Relaxed structures: CdHfF6

The Cd and Hf atoms of CdHfF6 were arranged in different patterns on the sites that they share. All patterns used one cell of 16 atoms with 4 of these sites, and the atoms and the lattice relaxed.

CdHfF6 (Fm-3m), relaxed in r2SCAN (VASP):
{"group": "Fm-3m", "cell": {"a": 8.426}, "sites": [["Cd", "4a", 0, 0, 0], ["F", "24e", 0, 0, 0.264], ["Hf", "4b", 0, 0, 0.5]]}

CdHfF6 (Fm-3m), relaxed in PBEsol (GPAW):
{"group": "Fm-3m", "cell": {"a": 8.431}, "sites": [["Cd", "4a", 0, 0, 0], ["F", "24e", 0, 0, 0.2624], ["Hf", "4b", 0, 0, 0.5]]}

CdHfF6 (P4/mmm), P4/mmm order with 67% unlike pairs, relaxed in r2SCAN (VASP):
{"group": "P4/mmm", "cell": {"a": 6.04, "c": 4.158}, "sites": [["Cd", "1a", 0, 0, 0], ["F", "1b", 0, 0, 0.5], ["F", "1d", 0.5, 0.5, 0.5], ["F", "4j", 0.2702, 0.2702, 0], ["Hf", "1c", 0.5, 0.5, 0]]}

CdHfF6 (P4/mmm), P4/mmm order with 67% unlike pairs, relaxed in PBEsol (GPAW):
{"group": "P4/mmm", "cell": {"a": 6.053, "c": 4.153}, "sites": [["Cd", "1a", 0, 0, 0], ["F", "1b", 0, 0, 0.5], ["F", "1d", 0.5, 0.5, 0.5], ["F", "4j", 0.2689, 0.2689, 0], ["Hf", "1c", 0.5, 0.5, 0]]}

CdHfF6 (P4/mmm), P4/mmm order with 33% unlike pairs, relaxed in r2SCAN (VASP):
{"group": "P4/mmm", "cell": {"a": 4.19, "c": 8.883}, "sites": [["Cd", "1c", 0.5, 0.5, 0], ["F", "2e", 0, 0.5, 0.5], ["F", "2f", 0, 0.5, 0], ["F", "2h", 0.5, 0.5, 0.2859], ["Hf", "1d", 0.5, 0.5, 0.5]]}

CdHfF6 (P4/mmm), P4/mmm order with 33% unlike pairs, relaxed in PBEsol (GPAW):
{"group": "P4/mmm", "cell": {"a": 4.178, "c": 8.985}, "sites": [["Cd", "1c", 0.5, 0.5, 0], ["F", "2e", 0, 0.5, 0.5], ["F", "2f", 0, 0.5, 0], ["F", "2h", 0.5, 0.5, 0.2857], ["Hf", "1d", 0.5, 0.5, 0.5]]}
